Relaxed surfaces of SrBi2O6 (P-31m)

Miller indices refer to the conventional cell with roughly a = 5.5 Å, c = 5.4 Å. A slab's termination, or an adsorbate's site, needn't be the most stable one. Unless it was free, the lattice is the bulk crystal's, which may come from another functional.

A (0001) slab (12 Bi, 36 O and 6 Sr atoms), relaxed in r2SCAN:
54
Lattice="5.5711 0 0 0 9.6495 0 0 0 31.5074" pbc="T T F"
Sr 0.084 0 8.223
O 1.636 2.789 9.095
O 1.636 6.861 9.095
O 2.219 0 9.155
O 4.509 1.779 9.215
O 4.888 4.825 9.192
O 4.509 7.871 9.215
Bi 0.013 3.243 10.331
Bi 0.013 6.407 10.331
Bi 2.773 1.634 10.402
Bi 2.773 8.015 10.402
O 3.495 0 11.539
O 0.996 1.772 11.539
O 3.827 3.061 11.521
O 0.803 4.825 11.504
O 3.827 6.588 11.521
O 0.996 7.878 11.539
Sr 5.561 0 13.082
Sr 2.796 4.825 13.064
O 2.066 0 14.588
O 4.535 1.791 14.588
O 1.756 3.037 14.589
O 4.855 4.825 14.586
O 1.756 6.612 14.589
O 4.535 7.859 14.588
Bi 2.784 1.608 15.756
Bi 0.001 3.216 15.752
Bi 0.001 6.433 15.752
Bi 2.784 8.041 15.756
O 3.502 0 16.921
O 1.03 1.788 16.918
O 3.822 3.034 16.919
O 0.719 4.825 16.919
O 3.822 6.615 16.919
O 1.03 7.862 16.918
Sr 5.561 0 18.444
Sr 2.796 4.825 18.425
O 1.983 0 20.003
O 4.53 1.764 19.987
O 1.789 3.053 19.968
O 4.862 4.825 19.969
O 1.789 6.597 19.968
O 4.53 7.886 19.987
Bi 0.012 3.19 21.105
Bi 0.012 6.459 21.105
Bi 2.773 1.582 21.176
Bi 2.773 8.067 21.176
O 3.469 0 22.315
O 3.848 3.046 22.292
O 3.848 6.603 22.292
O 1.149 2.036 22.412
O 0.566 4.825 22.352
O 1.149 7.614 22.412
Sr 2.701 4.825 23.284

A (0001) slab (6 Bi, 18 O and 3 Sr atoms), relaxed in r2SCAN with the first 9 atoms held:
27
Lattice="5.5711 0 0 -2.7856 4.8247 0 0 0 29.9875" pbc="T T F"
O 2.065 0 13.069
O -1.032 1.788 13.069
O 1.753 3.037 13.069
Bi 2.786 1.608 14.234
Bi 0 3.216 14.234
O 3.506 0 15.399
O 1.032 1.788 15.399
O -1.753 3.037 15.399
Sr 0 0 16.918
O 2.014 0 7.765
O -1.007 1.744 7.765
O 1.779 3.081 7.765
Bi 2.786 1.608 8.833
Bi 0 3.216 8.833
O 3.462 0 10.073
O 1.054 1.826 10.073
O -1.731 2.998 10.073
Sr 0 0 11.398
O 1.75 0 18.811
O -0.875 1.516 18.811
O 1.911 3.309 18.811
Bi 2.786 1.608 19.77
Bi 0 3.216 19.77
O 3.192 0 21.102
O 1.189 2.06 21.102
O -1.596 2.765 21.102
Sr 0 0 21.291

A (10-11) slab (6 Bi, 18 O and 3 Sr atoms), relaxed in r2SCAN:
27
Lattice="5.5711 0 0 2.7856 7.2184 0 0 0 25.0631" pbc="T T F"
O 7.212 7.072 7.744
O 3.478 2.831 7.876
Bi 2.859 1.063 8.47
O 4.577 6.419 8.548
Sr 5.436 3.983 8.976
O 0.965 1.702 9.17
Bi 2.786 7.041 9.475
O 2.081 5.08 9.934
O 3.862 0.838 10.27
O 4.542 3.917 11.3
O 3.54 6.837 11.446
Bi 2.78 4.921 11.915
O 1.752 3.093 12.221
Sr 2.786 0.769 12.532
O 6.605 5.663 12.842
Bi 5.577 3.835 13.148
O 4.817 1.919 13.617
O 3.815 4.839 13.763
O 1.709 0.699 14.793
O 6.275 3.676 15.13
Bi 5.571 1.715 15.588
O 7.392 7.054 15.893
Sr 2.921 4.773 16.087
O 3.779 2.337 16.515
Bi 2.712 0.475 16.593
O 4.878 5.925 17.187
O 1.145 1.684 17.319

A (2-1-11) slab (20 Bi, 60 O and 10 Sr atoms), relaxed in r2SCAN:
90
Lattice="7.7372 0 0 -3.4402 15.0872 0 0 0 27.763" pbc="T T F"
Bi 1.862 8.669 7.639
Bi 4.166 11.303 7.706
O 0.333 9.661 8.615
O 3.403 9.62 8.717
O 2.845 12.55 8.673
O 2.521 2.617 8.835
O 3.857 3.094 8.773
O 3.787 4.533 8.952
O 1.442 7.182 8.965
O 5.976 7.322 8.988
O 0.27 0.001 9.113
O 6.772 4.143 9.087
O -2.232 12.017 9.075
O 0.029 14.786 9.123
Sr 0.298 12.449 9.251
Sr 1.307 4.731 9.554
Bi 5.612 5.444 10.002
Bi 2.065 0.702 10.081
Bi -0.178 8.113 10.096
Bi 4.193 13.363 10.207
O -0.379 6.313 11.141
O 0.671 1.971 11.173
O 4.213 6.537 11.16
O -1.325 9.466 11.195
O 2.542 14.183 11.224
Sr 5.831 1.67 11.308
Sr 3.887 9.111 11.313
O -1.943 14.05 11.335
O 1.327 8.863 11.439
O 3.718 11.742 11.532
O 0.611 11.874 11.519
O 3.315 1.408 11.687
O 5.347 4.084 11.655
O 2.227 4.361 11.706
Bi 0.142 10.146 12.61
Bi 1.937 2.571 12.748
Bi 3.889 5.103 12.707
Bi 2.196 12.66 12.675
O -1.377 11.224 13.621
O 0.331 3.626 13.726
O 2.531 6.435 13.663
O 0.81 13.921 13.68
O 4.309 8.896 13.803
O 1.732 10.931 13.798
Sr 0 6.172 13.881
Sr -1.72 13.715 13.881
O 6.005 1.412 13.965
O 3.429 3.447 13.96
O -0.331 8.718 14.037
O 1.377 1.119 14.142
O 5.206 5.909 14.1
O 3.487 13.509 14.083
Bi -1.937 9.772 15.015
Bi 3.849 7.24 15.056
Bi 2.101 14.77 15.088
Bi -0.142 2.198 15.153
O 5.51 7.982 16.057
O 2.39 8.259 16.108
O 4.422 10.935 16.076
O 7.126 0.469 16.244
O 4.019 0.601 16.231
O 6.411 3.48 16.324
O -1.497 13.38 16.428
Sr 3.85 3.232 16.45
Sr 1.906 10.673 16.455
O 1.755 13.247 16.539
O 1.325 2.877 16.568
O 3.524 5.806 16.603
O 0.379 6.03 16.622
O -0.671 10.372 16.59
Bi 0.104 14.068 17.556
Bi 0.178 4.23 17.667
Bi -2.065 11.641 17.682
Bi 2.125 6.9 17.761
Sr -1.307 7.612 18.209
Sr 3.999 14.981 18.512
O -0.27 12.342 18.65
O 4.268 12.644 18.64
O 2.232 0.327 18.688
O 0.966 8.201 18.676
O 1.761 5.022 18.775
O 6.295 5.161 18.798
O 3.951 7.811 18.811
O 5.216 9.726 18.928
O 4.335 2.723 19.046
O 3.88 9.249 18.99
O -0.333 2.682 19.148
O 1.452 14.88 19.09
Bi 3.571 1.04 20.057
Bi 5.875 3.674 20.124

A (2-1-12) slab (12 Bi, 36 O and 6 Sr atoms), relaxed in r2SCAN with the first 20 atoms held:
54
Lattice="7.7372 0 0 0 9.6495 0 0 0 26.9979" pbc="T T F"
O 7.659 3.037 11.566
O 7.659 6.613 11.566
Bi 5.589 3.216 11.944
Sr 1.72 4.825 11.944
Bi 5.589 6.433 11.944
O 3.518 3.037 12.322
O 3.518 6.613 12.322
O 3.294 0 12.538
O 5.878 4.825 13.283
O 5.654 1.788 13.499
O 5.654 7.861 13.499
Sr 7.452 0 13.877
Bi 3.583 1.608 13.877
Bi 3.583 8.041 13.877
O 1.512 1.788 14.255
O 1.512 7.861 14.255
O 1.288 4.825 14.471
O 3.872 0 15.216
O 3.648 3.037 15.432
O 3.648 6.613 15.432
O 3.686 4.825 7.675
Bi 2.097 3.208 8.081
Bi 2.097 6.441 8.08
O 7.589 2.947 8.351
Sr 5.977 4.825 8.357
O 7.589 6.702 8.351
O 7.243 0 8.687
O 1.655 4.825 9.363
O 2.028 1.777 9.672
O 2.028 7.872 9.671
Bi 7.633 1.612 9.952
Bi 7.633 8.036 9.951
Sr 3.726 -0.001 10.201
O 5.509 1.862 10.325
O 5.509 7.786 10.324
O 5.218 4.824 10.641
O 0.153 -0.001 11.327
Bi 1.562 3.244 15.827
Sr 5.433 4.845 15.765
Bi 1.589 6.42 15.83
O 7.206 3.1 16.191
O 7.255 6.551 16.226
O 6.999 9.558 16.339
O 1.982 4.823 17.113
O 1.507 1.819 17.394
O 1.683 7.876 17.378
Sr 3.401 0.193 17.638
Bi 7.13 1.534 17.613
Bi 7.352 8.035 17.784
O 5.246 1.801 18.11
O 5.033 7.932 18.088
O 5.187 6.598 18.44
O 7.699 0.064 19.014
O 6.29 6.557 19.227

A (10-12) slab (20 Bi, 60 O and 10 Sr atoms), relaxed in r2SCAN with the first 36 atoms held:
90
Lattice="11.0426 0 0 0 11.1422 0 0 0 27.1294" pbc="T T F"
O 7.566 0.721 11.374
O 7.566 6.292 11.374
Bi 9.537 0 11.61
Bi 9.537 5.571 11.61
O 0.309 4.539 11.933
O 0.309 10.11 11.933
O 6.003 3.818 12.243
O 6.003 9.389 12.243
Sr 2.611 0 12.392
Sr 2.611 5.571 12.392
O 10.261 1.753 12.54
O 10.261 7.324 12.54
O 4.912 1.032 12.85
O 4.912 6.603 12.85
Bi 6.727 0 13.174
Bi 6.727 5.571 13.174
O 8.698 4.85 13.41
O 8.698 10.421 13.41
O 3.35 3.506 13.72
O 3.35 9.078 13.72
Bi 5.321 2.786 13.956
Bi 5.321 8.357 13.956
O 7.136 1.753 14.279
O 7.136 7.324 14.279
O 1.787 1.032 14.589
O 1.787 6.603 14.589
Sr 9.437 2.786 14.738
Sr 9.437 8.357 14.738
O 6.045 4.539 14.886
O 6.045 10.11 14.886
O 0.696 3.818 15.196
O 0.696 9.389 15.196
Bi 2.511 2.786 15.52
Bi 2.511 8.357 15.52
O 4.482 2.065 15.755
O 4.482 7.636 15.755
O 8.716 10.537 7.609
O 2.469 0.741 7.818
O 2.691 7.327 7.764
Sr 0.158 0.217 8.027
O 7.608 10.071 8.06
Bi 4.349 0.082 8.258
Bi 4.315 5.869 8.3
O 6.876 6.136 8.488
O 0.49 3.003 8.813
Bi 2.669 2.93 9.019
O 6.428 4.94 8.961
O 0.799 9.237 9.136
O 4.815 1.777 9.266
Bi 2.746 8.418 9.442
O 4.661 7.523 9.578
O 10.069 1.032 9.924
O 3.259 4.942 9.871
O 10.114 6.677 9.911
Sr 6.995 8.22 10.022
O 3.549 10.219 10.01
Sr 6.843 2.816 10.183
O 9.113 9.399 10.525
O 9.113 3.801 10.561
Bi 10.964 2.792 10.785
Bi 10.906 8.352 10.831
O 1.965 2.157 10.905
O 1.874 7.666 11.136
O 10.174 6.262 15.993
O 10.083 0.629 16.225
Bi 1.142 5.575 16.299
Bi 1.084 11.136 16.344
O 2.935 4.529 16.604
O 2.934 10.126 16.569
Sr 5.204 11.112 16.946
O 8.499 3.709 17.12
Sr 5.053 5.708 17.107
O 1.979 1.753 17.206
O 1.933 7.25 17.218
O 8.788 8.986 17.258
O 7.387 6.405 17.552
Bi 9.302 5.51 17.687
O 7.233 1.009 17.864
O 0.206 4.691 17.993
Bi 9.379 10.998 18.111
O 5.62 8.988 18.169
O 0.516 10.925 18.316
O 5.172 7.791 18.642
Bi 7.733 8.059 18.829
Bi 7.698 2.703 18.871
Sr 0.847 2.568 19.102
O 4.439 3.857 19.069
O 9.578 2.045 19.311
O 9.357 6.601 19.365
O 3.332 3.39 19.521
